Relaxed structures from a DFT study of these cases:
- an O vacancy with added N near the interface of amorphous HfO2 on amorphous InGaZn4O7
- an O vacancy near the interface of amorphous HfO2 on amorphous InGaZn4O7

They can include metastable forms and reference structures, such as a clean host or a free molecule. Learned potentials proposed many of the starting structures, and made any amorphous part.

A periodic cell (Ga11Hf40In11NO156Zn44, charge +2, net moment 1 μB), relaxed in r2SCAN:
263
Lattice="11 0 0 0 11 0 0 0 26.5684" pbc="T T T"
O 4.391 8.601 0.148
O 10.941 7.099 0.549
O 2.961 6.457 0.656
In 1.456 2.506 0.862
O 6.771 8.959 0.928
O 9.713 9.477 0.875
Zn 7.338 7.101 1.126
Zn 0.14 10.779 1.065
O 6.175 5.542 1.305
O 1.878 9.967 1.39
Zn 5.899 1.792 1.451
O 1.281 4.469 1.494
Zn 2.865 8.356 1.458
O 5.171 10.976 1.52
In 7.992 10.5 1.599
O 10.847 1.56 2.032
Zn 4.428 6 1.975
Zn 3.32 0.055 2.142
Zn 10.169 7.914 2.184
O 7.793 1.438 2.307
O 2.62 1.85 2.483
Zn 5.536 9.138 2.525
O 5.386 3.255 2.571
O 8.897 4.126 2.68
Zn 6.923 4.368 2.695
Ga 9.29 2.361 2.778
O 8.424 7.256 2.791
O 4.236 7.795 2.873
Zn 1.47 5.179 3.235
O 3.449 5.42 3.618
O 7.044 9.959 3.587
Zn 0.979 1.848 3.72
In 3.729 3.213 3.739
O 0.113 6.516 3.656
O 10.26 9.183 3.907
O 3.994 10.577 3.996
In 9.05 5.709 4.126
Zn 5.787 0.25 4.379
Zn 8.21 8.684 4.441
O 9.956 1.888 4.518
O 1.718 3.525 4.455
O 7.09 4.898 4.618
Ga 3.62 7.055 4.598
O 2.191 8.364 4.562
Zn 10.143 10.95 4.706
Ga 0.405 7.967 4.769
O 5.034 2.073 5.032
O 1.277 0.309 5.089
Ga 2.741 10.04 5.16
Zn 6.367 3.381 5.466
O 8.282 7.209 5.68
O 5.046 7.397 5.715
Zn 1.054 4.697 5.922
O 10.057 4.975 5.877
Zn 9.567 3.08 6.1
Zn 6.534 6.167 6.08
O 8.905 10.422 6.103
O 2.379 6.112 6.264
O 6.01 10.864 6.388
Ga 1.199 1.367 6.632
O 0.103 7.961 6.581
O 7.77 2.447 6.733
Zn 5.372 9.004 6.729
Zn 4.685 1.33 6.773
Ga 7.694 0.53 6.92
O 0.458 3 6.938
O 5.373 4.533 6.88
O 3.283 9.506 6.883
In 9.482 6.587 7.329
Zn 10.19 9.585 7.347
O 2.866 1.159 7.408
Zn 3.724 5.323 7.442
Zn 2.006 7.695 7.534
O 0.165 0.278 7.716
O 7.652 5.549 7.998
O 6.362 8.372 8.347
In 6.614 3.678 8.405
O 5.247 2.055 8.513
Ga 2.664 10.486 8.458
O 7.731 0.301 8.735
Zn 0.649 3.912 8.711
O 10.729 5.621 8.754
O 3.529 6.93 8.828
O 9.42 8.417 8.755
O 2.616 4.171 8.867
O 1.519 9.079 8.897
Zn 3.337 2.39 9.199
Ga 0.25 0.957 9.431
Zn 4.64 8.413 9.429
Zn 5.778 0.559 9.591
In 6.727 6.501 9.6
O 4.21 10.303 9.579
O 2.05 0.817 9.842
O 10.655 2.622 9.799
In 7.724 9.377 9.781
O 5.359 4.927 10.057
In 10.95 8.961 10.293
Zn 8.303 1.396 10.396
O 7.38 3.148 10.413
In 3.309 5.545 10.399
O 10.139 10.909 10.401
Ga 10.285 5.945 10.476
O 8.43 6.153 10.879
O 6.045 8.051 10.86
O 6.945 0.033 11.074
O 4.068 2.146 11.067
O 0.492 7.156 11.177
Zn 5.587 3.381 11.356
In 3.321 0.056 11.502
O 8.935 8.904 11.496
Zn 8.402 4.305 11.635
Zn 10.754 2.647 11.75
O 10.404 4.572 11.731
O 2.292 4.662 12.035
O 1.632 9.821 11.985
O 3.74 6.923 12.125
Zn 2.06 7.96 12.184
Zn 9.429 10.653 12.238
O 9.08 1.625 12.304
Zn 2.731 2.761 12.393
Zn 8.317 7.403 12.508
Ga 5.168 8.053 12.565
O 4.735 9.876 12.553
Zn 6.422 10.851 12.903
O 1.015 1.912 12.981
Zn 0.559 5.438 13.058
O 5.167 4.035 13.196
O 6.553 7.062 13.399
O 3.61 1.062 13.523
Zn 3.559 5.263 13.493
O 8.167 4.153 13.575
Zn 1.053 10.935 13.676
O 6.523 1.651 13.799
O 1.517 7.015 13.84
O 10.262 9.955 13.85
Ga 8.257 2.312 13.853
O 9.538 6.673 13.885
Zn 6.485 5.148 13.993
Zn 10.765 8.092 14.323
O 7.182 9.62 14.257
O 2.94 3.457 14.431
O 4.551 8.369 14.621
Zn 4.127 10.373 14.57
Hf 4.786 2.286 14.666
O 10.899 4.311 14.685
O 2.209 9.81 14.908
Hf 1.146 2.764 14.975
O 9.291 1.491 15.15
Hf 8.8 10.325 15.337
Hf 9.23 5.293 15.359
Hf 2.604 7.893 15.369
Hf 6.571 7.948 15.416
O 0.97 0.912 15.591
O 7.135 5.923 15.73
N 3.701 5.967 15.724
O 4.833 0.682 16.016
O 5.052 3.697 16.138
O 0.667 7.919 16.117
O 8.508 8.342 16.057
O 8.195 3.704 16.181
O 4.74 6.523 16.447
O 7.582 0.356 16.595
O 10.276 9.99 16.603
O 1.78 3.304 16.84
Hf 1.292 10.355 16.894
O 9.793 6.026 17.145
O 5.839 8.874 17.078
Hf 8.799 2.005 17.168
O 2.84 8.806 17.221
Hf 3.373 4.476 17.302
Hf 6.639 4.447 17.41
Hf 10.142 8.023 17.474
Hf 5.859 0.012 17.699
O 10.216 3.48 18.028
O 1.955 0.739 18.103
O 10.157 0.986 18.299
O 7.248 2.69 18.275
O 2.99 6.17 18.35
Hf 4.335 7.943 18.266
Hf 0.866 2.303 18.564
O 4.924 4.22 18.588
O 7.609 5.648 18.673
O 0.315 9.413 18.656
O 8.746 8.608 18.883
O 4.636 9.852 18.944
O 7.433 0.151 19.073
O 5.082 1.438 19.214
O 2.335 3.77 19.229
Hf 9.511 5.064 19.187
O 0.329 6.88 19.317
Hf 9.353 10.541 19.586
O 5.635 7.391 19.781
Hf 1.825 5.657 20.119
Hf 4.183 3.188 20.196
Hf 7.195 1.899 20.343
O 8.636 3.572 20.329
Hf 7.65 7.718 20.326
Hf 1.061 8.746 20.379
O 0.616 1.984 20.546
O 2.807 7.579 20.518
O 2.373 10.3 20.566
Hf 4.325 10.94 20.576
O 10.928 4.661 20.704
O 8.976 1.073 20.838
O 8.95 6.375 20.888
O 5.919 3.368 21.122
O 10.869 10.318 21.067
O 3.331 1.629 21.237
O 3.575 4.982 21.199
O 8.365 9.47 21.268
O 6.127 0.499 21.466
Hf 9.973 2.712 21.596
Hf 4.688 7.34 21.665
Hf 1.555 0.677 21.878
O 4.688 9.411 21.882
O 10.941 7.966 22.061
O 6.684 7.979 22.168
O 1.409 5.947 22.28
Hf 10.197 5.893 22.466
O 7.882 2.519 22.646
O 5.747 5.85 22.618
Hf 6.539 10.034 22.782
Hf 9.875 9.845 22.87
O 10.817 1.144 22.95
O 1.745 3.265 22.98
Hf 6.558 4.05 22.984
O 1.627 9.708 23.024
O 10.301 3.945 23.191
Hf 2.968 4.685 23.171
O 3.554 7.251 23.339
O 8.272 5.482 23.418
Hf 1.519 7.695 23.487
O 8.266 10.877 23.54
O 4.627 3.463 23.624
O 2.323 0.985 23.814
O 8.81 8.261 23.789
Hf 7.095 7.056 24.109
O 5.726 0.548 24.23
Hf 0.553 2.454 24.499
O 10.929 6.704 24.461
O 6.013 8.851 24.521
Hf 7.763 1.484 24.678
O 10.771 9.651 24.748
Hf 4.055 1.878 24.868
Zn 9.155 4.127 24.907
O 2.432 5.688 24.858
O 7.199 3.563 24.962
O 9.549 2.082 25.1
Hf 1.837 10.416 25.055
O 5.58 6.075 25.233
O 2.148 8.391 25.292
Hf 3.911 7.157 25.479
O 2.414 2.906 25.61
O 10.996 4.089 25.741
Hf 9.83 8.081 25.658
O 3.668 0.02 25.768
O 8.169 6.978 25.912
O 0.804 0.883 26.062
Hf 5.557 10.168 26.093
O 7.309 0.351 26.31
Zn 5.919 4.383 26.274
O 5.149 2.572 26.363
Hf 1.094 5.629 26.43

A periodic cell (Ga11Hf40In11NO156Zn44, charge +3, net moment 2 μB), relaxed in r2SCAN:
263
Lattice="11 0 0 0 11 0 0 0 26.5684" pbc="T T T"
O 4.4 8.578 0.086
O 2.904 6.432 0.642
O 10.89 7.112 0.6
In 1.478 2.588 0.751
O 9.667 9.512 0.939
O 6.669 8.947 1.045
Zn 0.083 10.836 1.063
Zn 7.279 7.09 1.191
O 1.857 9.964 1.179
O 6.142 5.514 1.331
Zn 5.913 1.787 1.402
O 1.231 4.494 1.421
Zn 2.847 8.346 1.414
O 5.205 10.938 1.49
In 7.946 10.516 1.647
Zn 3.293 0.07 1.971
O 10.835 1.615 1.975
Zn 4.389 5.998 1.969
Zn 10.115 7.933 2.227
O 7.774 1.476 2.273
O 2.625 1.857 2.358
O 5.402 3.197 2.591
O 8.87 4.155 2.671
Zn 6.904 4.345 2.724
Zn 5.417 9.209 2.681
Ga 9.28 2.391 2.751
O 8.357 7.284 2.806
O 4.182 7.778 2.839
Zn 1.419 5.178 3.174
Zn 0.966 1.846 3.629
O 3.412 5.395 3.576
O 0.068 6.51 3.641
O 7.005 10 3.616
In 3.697 3.205 3.703
O 10.236 9.182 3.916
O 4.008 10.526 3.857
In 8.999 5.732 4.136
Zn 5.755 0.316 4.4
O 1.679 3.513 4.378
O 9.93 1.885 4.483
O 2.159 8.36 4.49
O 7.049 4.9 4.626
Ga 3.558 7.008 4.609
Zn 8.183 8.766 4.551
Zn 10.135 10.963 4.688
Ga 0.385 7.955 4.758
O 1.293 0.321 4.993
O 4.977 2.077 5.03
Ga 2.74 10.035 5.059
Zn 6.336 3.376 5.478
O 8.241 7.215 5.687
O 5.024 7.394 5.667
Zn 1.011 4.695 5.857
O 10.016 4.974 5.861
O 8.854 10.384 6.049
Zn 9.535 3.075 6.073
Zn 6.496 6.164 6.11
O 2.371 6.106 6.175
O 5.969 10.868 6.386
Ga 1.189 1.378 6.546
O 0.093 7.94 6.567
O 7.739 2.434 6.713
Zn 5.345 8.983 6.723
Zn 4.685 1.366 6.801
O 3.271 9.503 6.784
Ga 7.67 0.517 6.894
O 0.445 3.005 6.878
O 5.339 4.506 6.887
O 2.845 1.156 7.328
In 9.431 6.577 7.334
Zn 10.175 9.577 7.3
Zn 3.686 5.308 7.391
Zn 1.981 7.71 7.482
O 0.114 0.301 7.616
O 7.584 5.574 8.024
Ga 2.657 10.497 8.336
In 6.602 3.686 8.42
O 6.333 8.346 8.354
O 5.197 2.07 8.569
O 7.703 0.295 8.709
Zn 0.595 3.882 8.662
O 10.664 5.573 8.722
O 3.486 6.942 8.736
O 9.393 8.421 8.707
O 1.502 9.129 8.825
O 2.569 4.152 8.858
Zn 3.316 2.392 9.219
Ga 0.209 0.951 9.344
Zn 4.62 8.388 9.411
O 4.189 10.292 9.499
Zn 5.789 0.537 9.573
O 2.026 0.86 9.746
In 6.686 6.502 9.684
O 10.602 2.602 9.772
In 7.717 9.369 9.768
O 5.292 4.937 10.15
In 10.925 8.944 10.215
In 3.216 5.592 10.311
O 10.113 10.898 10.33
Zn 8.324 1.401 10.356
O 7.372 3.148 10.429
Ga 10.297 5.918 10.459
O 8.439 6.14 10.9
O 6.013 8.176 10.904
O 0.589 7.122 10.985
O 6.958 0.03 11.064
O 4.071 2.017 11.202
In 3.234 10.967 11.324
Zn 5.597 3.334 11.382
O 8.976 8.872 11.472
Zn 8.451 4.284 11.63
Zn 10.78 2.621 11.727
O 10.476 4.568 11.732
O 1.563 9.849 11.926
O 3.751 7.079 12.012
O 2.374 4.694 12.093
Zn 2.01 7.985 12.1
Zn 9.436 10.636 12.19
O 9.111 1.613 12.276
Zn 2.683 2.788 12.292
Zn 8.329 7.401 12.517
Ga 5.149 8.205 12.624
O 4.612 10.133 12.723
O 1.064 1.845 12.932
Zn 6.454 10.897 12.892
Zn 0.633 5.446 13.084
Zn 3.905 5.388 13.114
O 5.301 4.051 13.257
O 6.547 7.112 13.392
O 8.264 4.148 13.585
O 1.351 7.189 13.732
Zn 1.022 10.897 13.662
O 6.572 1.672 13.788
Ga 8.322 2.309 13.822
O 9.506 6.663 13.933
O 10.23 10.006 13.853
Zn 6.638 5.215 14.01
O 3.184 2.56 14.247
O 7.199 9.664 14.249
Zn 10.692 8.14 14.3
O 4.598 8.383 14.62
O 0.052 4.289 14.666
Zn 4.229 10.324 14.781
Hf 5.035 2.464 14.861
O 3.456 5.989 14.895
O 2.278 9.924 14.903
Hf 1.296 2.7 14.999
O 9.296 1.539 15.169
Hf 2.559 7.885 15.298
Hf 9.353 5.239 15.37
Hf 6.622 7.959 15.426
Hf 8.797 10.41 15.352
O 0.893 0.948 15.628
O 7.286 5.983 15.732
O 4.864 0.739 15.971
O 0.671 7.995 16.103
O 8.518 8.421 16.08
O 5.12 3.839 16.242
O 8.174 3.763 16.214
N 3.634 6.252 16.243
O 7.577 0.461 16.601
O 10.267 10.058 16.626
O 5.046 6.538 16.706
O 2.008 3.383 16.751
Hf 1.317 10.362 16.911
O 5.903 9.043 17.009
O 9.86 6.064 17.144
Hf 8.828 2.079 17.208
O 2.89 8.882 17.188
Hf 10.112 8.086 17.435
Hf 3.479 4.567 17.545
Hf 6.728 4.622 17.502
Hf 5.914 0.093 17.743
O 10.297 3.52 17.892
O 1.988 0.783 18.067
Hf 4.424 8.016 18.162
O 10.178 1.038 18.338
O 7.328 2.824 18.359
Hf 0.918 2.349 18.568
O 0.372 9.365 18.631
O 5.062 4.269 18.73
O 3.111 6.258 18.69
O 7.727 5.828 18.786
O 8.792 8.617 18.941
O 4.724 9.884 18.942
O 7.497 0.245 19.091
O 5.093 1.466 19.231
O 2.485 3.726 19.226
Hf 9.71 5.111 19.2
O 0.318 6.785 19.429
Hf 9.384 10.591 19.616
O 5.618 7.425 19.792
Hf 4.246 3.135 20.282
Hf 1.848 5.584 20.277
Hf 7.691 7.579 20.279
Hf 7.303 1.976 20.43
O 8.788 3.605 20.369
O 0.2 4.327 20.371
Hf 1.043 8.692 20.402
O 0.723 1.785 20.474
O 2.423 10.22 20.62
Hf 4.371 10.912 20.598
O 9.071 1.122 20.898
O 9.044 6.313 21.002
O 2.618 7.487 21.031
O 10.888 10.255 21.064
O 5.98 3.409 21.169
O 3.404 1.576 21.326
O 8.375 9.466 21.306
O 6.191 0.481 21.444
O 3.47 4.793 21.413
Hf 10.217 2.764 21.532
Hf 4.709 7.295 21.693
Hf 1.601 0.618 21.927
O 4.777 9.369 21.853
O 10.984 7.933 22.107
O 6.754 7.892 22.151
O 1.236 5.734 22.405
O 5.763 5.83 22.645
Hf 6.676 9.946 22.635
O 7.738 2.44 22.72
O 1.422 2.955 22.745
Hf 10.01 6.084 22.8
Hf 9.977 9.805 22.891
O 10.788 0.993 22.973
Hf 6.47 4.005 23.094
O 10.167 4.024 23.117
O 1.516 9.67 23.105
Hf 2.674 4.345 23.281
Hf 1.673 7.597 23.391
O 3.717 7.407 23.451
O 4.53 3.395 23.607
O 8.3 10.732 23.616
O 8.174 5.412 23.676
O 8.965 7.988 23.716
O 2.365 0.875 23.869
Hf 7.035 7.057 24.137
O 5.7 0.589 24.264
Hf 0.43 2.321 24.502
O 6.149 8.911 24.481
Hf 7.725 1.401 24.621
O 0.003 6.731 24.595
Hf 4.054 1.79 24.848
O 2.414 5.705 24.776
Zn 9.09 4.028 24.934
O 10.694 9.726 24.875
O 9.5 2.043 25.135
O 7.097 3.43 25.061
Hf 1.813 10.326 25.134
O 2.348 3.035 25.297
O 5.595 6.028 25.27
O 2.108 8.313 25.283
Hf 3.904 7.083 25.494
O 10.97 4.08 25.681
Hf 9.838 8.115 25.72
O 3.663 10.993 25.835
O 8.063 7.208 25.995
Hf 5.551 10.155 26.023
O 0.841 0.937 26.076
O 7.272 0.311 26.326
Zn 5.854 4.321 26.328
O 4.932 2.579 26.45
Hf 1.037 5.684 26.354

A periodic cell (Ga11Hf40In11NO156Zn44, charge +3, net moment 2 μB), relaxed in r2SCAN:
263
Lattice="11 0 0 0 11 0 0 0 26.5684" pbc="T T T"
O 4.418 8.569 0.11
O 2.929 6.426 0.648
O 10.934 7.122 0.612
In 1.506 2.586 0.767
O 9.706 9.517 0.936
O 6.756 8.975 0.96
Zn 7.31 7.116 1.148
Zn 0.11 10.841 1.065
O 1.877 9.982 1.204
O 6.154 5.549 1.326
Zn 5.873 1.793 1.432
O 1.241 4.494 1.441
Zn 2.848 8.356 1.392
O 5.165 10.974 1.53
In 7.961 10.524 1.621
O 10.841 1.613 1.989
Zn 4.399 5.991 1.969
Zn 3.297 0.066 2.053
Zn 10.129 7.932 2.219
O 7.766 1.459 2.317
O 2.609 1.868 2.401
Zn 5.499 9.156 2.528
O 5.387 3.24 2.599
Ga 9.277 2.377 2.745
O 8.879 4.141 2.666
Zn 6.911 4.363 2.695
O 8.386 7.26 2.821
O 4.193 7.802 2.838
Zn 1.436 5.168 3.193
O 3.413 5.413 3.602
O 7.006 9.964 3.614
Zn 0.959 1.843 3.652
In 3.7 3.2 3.714
O 0.076 6.478 3.684
O 10.226 9.159 3.938
O 3.936 10.577 3.942
In 9.019 5.698 4.129
Zn 5.727 0.245 4.367
O 1.688 3.503 4.423
Zn 8.157 8.662 4.441
O 9.916 1.877 4.489
Ga 3.585 7.062 4.546
O 2.144 8.347 4.528
O 7.067 4.88 4.627
Zn 10.092 10.948 4.675
Ga 0.37 7.932 4.785
O 1.238 0.303 5.032
O 4.987 2.052 5.032
Ga 2.693 10.029 5.107
Zn 6.33 3.354 5.436
O 8.227 7.198 5.702
O 4.986 7.365 5.709
Zn 0.981 4.66 5.881
O 9.992 4.942 5.888
Zn 9.501 3.043 6.067
Zn 6.492 6.148 6.072
O 8.871 10.439 6.102
O 2.295 6.077 6.236
O 5.949 10.833 6.4
Ga 1.164 1.338 6.582
O 0.063 7.933 6.596
O 7.708 2.423 6.741
Zn 5.328 8.968 6.724
Zn 4.651 1.323 6.775
O 3.215 9.47 6.835
Ga 7.632 0.508 6.916
O 0.388 2.944 6.905
O 5.348 4.498 6.87
Zn 3.688 5.292 7.307
In 9.419 6.548 7.335
Zn 10.12 9.553 7.309
O 2.828 1.129 7.367
Zn 1.958 7.667 7.5
O 0.224 0.178 7.702
O 7.595 5.531 8.055
In 6.577 3.657 8.406
O 6.316 8.321 8.368
Ga 2.587 10.45 8.377
O 5.185 2.041 8.546
O 7.675 0.269 8.734
Zn 0.58 3.857 8.665
O 10.679 5.572 8.74
O 3.516 6.893 8.728
O 9.358 8.391 8.734
O 2.562 4.083 8.797
O 1.541 9.013 8.943
Zn 3.294 2.327 9.189
Ga 0.201 0.918 9.396
Zn 4.59 8.363 9.411
O 4.159 10.257 9.527
Zn 5.74 0.521 9.578
In 6.669 6.476 9.671
O 2.014 0.81 9.801
O 10.597 2.574 9.778
In 7.677 9.344 9.791
O 5.302 4.886 10.122
In 3.23 5.508 10.234
In 10.884 8.904 10.232
Zn 8.273 1.355 10.38
O 7.341 3.107 10.417
O 10.097 10.857 10.361
Ga 10.254 5.89 10.466
O 8.399 6.114 10.909
O 5.978 8.113 10.905
O 0.468 7.114 11.117
O 6.889 10.991 11.071
O 4.082 1.944 11.186
Zn 5.578 3.288 11.39
In 3.229 10.909 11.366
O 8.916 8.857 11.501
Zn 8.411 4.245 11.616
Zn 10.745 2.604 11.743
O 10.429 4.535 11.724
O 2.348 4.615 11.922
O 3.72 7.025 12.005
O 1.559 9.818 11.991
Zn 1.984 7.944 12.129
Zn 2.663 2.735 12.246
Zn 9.414 10.611 12.219
O 9.071 1.581 12.267
Zn 8.321 7.362 12.55
Ga 5.139 8.13 12.634
O 4.591 10.029 12.773
O 1.044 1.817 12.905
Zn 6.424 10.862 12.905
Zn 3.786 5.356 13.044
Zn 0.452 5.509 13.116
O 5.225 4.08 13.221
O 6.544 7.102 13.425
O 8.225 4.11 13.556
O 6.514 1.685 13.729
Zn 0.973 10.913 13.688
Ga 8.289 2.281 13.828
O 1.397 7.166 13.806
O 9.594 6.588 13.882
O 10.181 9.995 13.89
Zn 6.611 5.175 13.982
O 3.196 2.389 14.174
Zn 10.649 8.136 14.313
O 7.073 9.657 14.295
O 0.021 4.21 14.638
O 4.479 8.16 14.632
N 2.767 5.099 14.759
Zn 4.32 10.241 14.842
Hf 5.014 2.446 14.865
O 2.302 9.981 14.924
Hf 1.337 2.695 14.993
O 9.241 1.507 15.165
Hf 9.36 5.178 15.399
Hf 2.499 8.03 15.366
Hf 8.689 10.412 15.365
Hf 6.539 7.85 15.529
O 0.828 0.953 15.605
O 7.35 5.931 15.649
O 2.801 5.853 15.774
O 4.821 0.751 15.977
O 0.59 8.184 16.095
O 8.456 8.388 16.076
O 8.166 3.747 16.23
O 5.108 3.905 16.17
O 7.485 0.531 16.55
O 2.064 3.329 16.742
O 10.117 10.124 16.708
O 5.803 9.167 16.903
Hf 1.207 10.407 16.931
O 5.372 6.577 17.006
O 9.907 6.098 17.092
O 2.883 8.786 17.207
Hf 8.765 2.072 17.273
Hf 3.515 4.644 17.498
Hf 6.72 4.77 17.486
Hf 10.033 8.115 17.454
Hf 5.88 0.138 17.744
O 10.309 3.56 17.873
O 1.976 0.786 18.047
Hf 4.518 7.961 18.194
O 10.226 1.097 18.344
O 7.342 2.94 18.412
O 3.08 6.306 18.539
Hf 0.936 2.393 18.551
O 0.327 9.4 18.645
O 5.066 4.317 18.694
O 7.807 5.892 18.773
O 8.741 8.685 18.935
O 7.582 0.39 19.011
O 4.827 9.87 18.985
O 5.061 1.487 19.187
O 2.536 3.786 19.152
Hf 9.738 5.125 19.199
O 0.331 6.817 19.415
Hf 9.419 10.635 19.619
O 5.663 7.427 19.843
Hf 4.266 3.161 20.245
Hf 1.881 5.623 20.238
O 0.265 4.345 20.34
Hf 7.722 7.63 20.327
Hf 7.356 2.045 20.448
O 8.847 3.657 20.399
Hf 1.079 8.722 20.397
O 0.792 1.822 20.465
O 2.451 10.251 20.593
Hf 4.4 10.937 20.596
O 9.125 1.172 20.901
O 2.695 7.515 20.922
O 9.09 6.363 20.998
O 5.989 3.455 21.145
O 10.931 10.293 21.07
O 3.44 1.609 21.326
O 8.411 9.518 21.302
O 6.24 0.501 21.39
O 3.477 4.803 21.372
Hf 10.294 2.796 21.539
Hf 4.737 7.368 21.722
Hf 1.642 0.638 21.928
O 4.778 9.434 21.906
O 0.029 7.981 22.108
O 6.778 7.965 22.179
O 1.281 5.791 22.373
O 5.774 5.878 22.627
O 7.729 2.474 22.706
Hf 6.672 10.019 22.68
O 1.445 3.002 22.752
Hf 10.028 6.123 22.798
Hf 9.985 9.847 22.887
O 10.826 1.032 22.96
Hf 6.481 4.051 23.082
O 10.201 4.076 23.104
O 1.619 9.694 23.104
Hf 2.705 4.393 23.251
Hf 1.673 7.634 23.429
O 3.705 7.415 23.453
O 4.544 3.43 23.605
O 8.186 5.442 23.616
O 8.325 10.776 23.626
O 9.003 8.024 23.705
O 2.362 0.93 23.879
O 5.737 0.605 24.221
Hf 7.079 7.09 24.158
Hf 0.474 2.333 24.515
O 6.171 8.929 24.51
Hf 7.735 1.449 24.633
O 0.031 6.742 24.599
Hf 4.087 1.81 24.849
O 2.434 5.709 24.782
O 10.737 9.732 24.844
Zn 9.12 4.063 24.91
O 7.134 3.482 25.047
O 9.531 2.067 25.107
Hf 1.856 10.349 25.137
O 2.374 3.038 25.345
O 5.62 6.049 25.255
O 2.122 8.328 25.315
Hf 3.927 7.091 25.498
O 10.99 4.094 25.68
Hf 9.874 8.125 25.724
O 3.702 10.992 25.801
O 8.164 7.119 25.955
O 0.859 0.94 26.087
Hf 5.589 10.152 26.085
O 7.274 0.387 26.333
Zn 5.882 4.349 26.327
O 4.974 2.605 26.431
Hf 1.063 5.679 26.363
